Relaxed structures: Im-3m Na(111) on P3112 V6C5(0001)

3 cells of Na(111) on 4 of V6C5(0001), with [11-2] along [11-20]; the film is strained by −1.0% and −1.0% in the plane and +0.9% along its normal. The learned potential PET-MAD placed the film on the substrate, for up to three pairs of terminations. DFT then relaxed up to 6 Å on each side of the interface, with the rest of the substrate held and the rest of the film rigid, and the same atoms of each slab alone.

The interface (C60Na30V72), relaxed in r2SCAN+rVV10:
162
Lattice="10.1492 0 0 -5.0746 8.7895 0 0 0 38.4" pbc="T T F"
C 1.678 1.011 6.637
C 6.753 1.011 6.637
C -0.859 5.405 6.637
C 4.215 5.405 6.637
V 3.241 0.992 7.735
V 8.315 0.992 7.735
V -1.624 4.042 7.734
V 3.451 4.042 7.734
V 0.703 5.387 7.735
V 5.778 5.387 7.735
V -4.161 8.437 7.734
V 0.913 8.437 7.734
V 0.9 2.354 7.836
V 5.975 2.354 7.836
V -1.637 6.749 7.836
V 3.438 6.749 7.836
C -0.002 0.986 8.844
C 5.073 0.986 8.844
C 2.537 2.451 8.844
C 7.611 2.451 8.844
C 0 3.914 8.833
C 5.075 3.914 8.833
C -2.539 5.381 8.844
C 2.536 5.381 8.844
C 0 6.846 8.844
C 5.074 6.846 8.844
C -2.537 8.309 8.833
C 2.537 8.309 8.833
V -0.956 2.45 9.996
V 4.119 2.45 9.996
V 1.745 4.01 9.996
V 6.82 4.01 9.996
V -3.493 6.844 9.996
V 1.582 6.844 9.996
V -0.793 8.404 9.996
V 4.282 8.404 9.996
V 1.753 0.875 10.082
V 6.828 0.875 10.082
V -0.784 5.27 10.082
V 4.29 5.27 10.082
C 3.393 0.968 11.235
C 8.467 0.968 11.235
C -1.685 3.898 11.235
C 3.389 3.898 11.235
C 0.856 5.363 11.235
C 5.93 5.363 11.235
C -4.222 8.293 11.235
C 0.852 8.293 11.235
V 2.672 2.443 12.441
V 7.747 2.443 12.441
V 0.135 6.838 12.441
V 5.209 6.838 12.441
V -0.07 0.863 12.452
V 5.005 0.863 12.452
V -0.061 4.011 12.525
V 5.014 4.011 12.525
V -2.607 5.258 12.452
V 2.468 5.258 12.452
V -2.598 8.406 12.525
V 2.476 8.406 12.525
C 1.692 0.977 13.618
C 6.767 0.977 13.618
C -0.824 2.454 13.618
C 4.25 2.454 13.618
C 1.673 3.896 13.618
C 6.748 3.896 13.618
C -0.845 5.372 13.618
C 4.229 5.372 13.618
C -3.362 6.849 13.618
C 1.713 6.849 13.618
C -0.864 8.291 13.618
C 4.211 8.291 13.618
V 0.906 2.336 14.711
V 5.981 2.336 14.711
V -1.631 6.731 14.711
V 3.443 6.731 14.711
V 3.452 1.092 14.796
V 8.527 1.092 14.796
V -1.825 3.903 14.785
V 3.25 3.903 14.785
V 0.915 5.487 14.796
V 5.989 5.487 14.796
V -4.362 8.298 14.785
V 0.712 8.298 14.785
C 0.007 0.984 15.998
C 5.076 0.991 16.006
C 2.541 2.443 16.005
C 7.601 2.44 16
C -2.537 5.38 15.997
C 2.548 5.381 16
C -0.001 6.847 15.999
C 5.071 6.835 16
V 1.63 1.081 17.241
V -0.916 2.33 17.237
V 1.831 3.907 17.199
V 6.881 3.902 17.197
V -0.909 5.484 17.215
V 4.173 5.47 17.245
V -3.448 6.728 17.245
V 1.636 6.735 17.242
V -0.72 8.31 17.207
V 4.357 8.298 17.196
V 6.692 1.085 17.254
V 4.167 2.333 17.278
C 3.37 0.977 18.427
C 8.434 0.967 18.385
C 5.901 2.442 18.424
C 0.825 2.451 18.375
C -1.689 3.903 18.368
C 3.39 3.898 18.422
C 0.842 5.375 18.372
C 5.909 5.366 18.398
C -1.709 6.847 18.37
C 3.382 6.831 18.391
C -4.227 8.308 18.394
C 0.843 8.306 18.411
V 0.088 3.93 19.376
V 5.184 3.919 19.445
V -2.45 8.296 19.426
V 2.635 8.277 19.405
V -0.099 0.89 19.5
V 2.422 2.533 19.527
V 7.548 2.547 19.522
V -2.592 5.261 19.481
V 2.465 5.265 19.521
V -0.088 6.924 19.494
V 5.024 6.945 19.518
V 4.993 0.86 19.569
C 1.641 3.939 20.675
C 6.865 3.928 20.684
C -0.851 8.235 20.691
C 4.254 8.317 20.666
Na 7.577 0.682 22.092
Na -0.518 3.303 22.138
Na 3.569 3.387 22.144
Na -2.279 6.397 22.082
Na 1.064 0.419 22.225
Na 0.996 6.15 22.182
Na 4.143 6.521 22.434
Na 4.226 0.364 23.025
Na 6.576 3.547 23.133
Na 1.652 3.523 24.928
Na 6.161 6.41 25.168
Na 1.675 8.684 25.198
Na -0.191 0.691 25.766
Na -0.557 6.049 25.764
Na 4.829 3.061 26.083
Na 3.059 0.275 27.168
Na 8.134 3.205 27.168
Na 3.059 6.135 27.168
Na 6.443 0.274 28.427
Na 1.368 3.204 28.427
Na 6.443 6.134 28.427
Na 9.827 0.275 29.717
Na 4.752 3.205 29.717
Na -0.322 6.135 29.717
Na 3.065 0.279 30.716
Na 8.139 3.209 30.716
Na 3.065 6.139 30.716
Na 6.453 0.279 31.937
Na 1.378 3.209 31.937
Na 6.453 6.139 31.937

The strained slab of Im-3m Na(111) alone (Na30), relaxed in r2SCAN+rVV10:
30
Lattice="10.1492 0 0 -5.0746 8.7895 0 0 0 24" pbc="T T F"
Na 6.448 0.281 6.674
Na 1.337 3.207 6.671
Na 6.441 6.139 6.668
Na 9.811 0.276 7.998
Na 4.727 3.211 7.976
Na -0.337 6.147 7.994
Na 3.045 0.28 8.886
Na 8.114 3.211 8.888
Na 3.039 6.135 8.888
Na 6.427 0.277 10.219
Na 1.346 3.204 10.217
Na 6.425 6.14 10.22
Na 9.809 0.268 11.524
Na 4.731 3.198 11.52
Na -0.344 6.134 11.524
Na 3.035 0.273 12.563
Na 8.109 3.203 12.563
Na 3.035 6.133 12.563
Na 6.418 0.273 13.822
Na 1.344 3.203 13.822
Na 6.418 6.132 13.822
Na 9.803 0.274 15.112
Na 4.728 3.203 15.112
Na -0.347 6.133 15.112
Na 3.04 0.278 16.111
Na 8.115 3.207 16.111
Na 3.04 6.137 16.111
Na 6.429 0.278 17.332
Na 1.354 3.207 17.332
Na 6.429 6.137 17.332
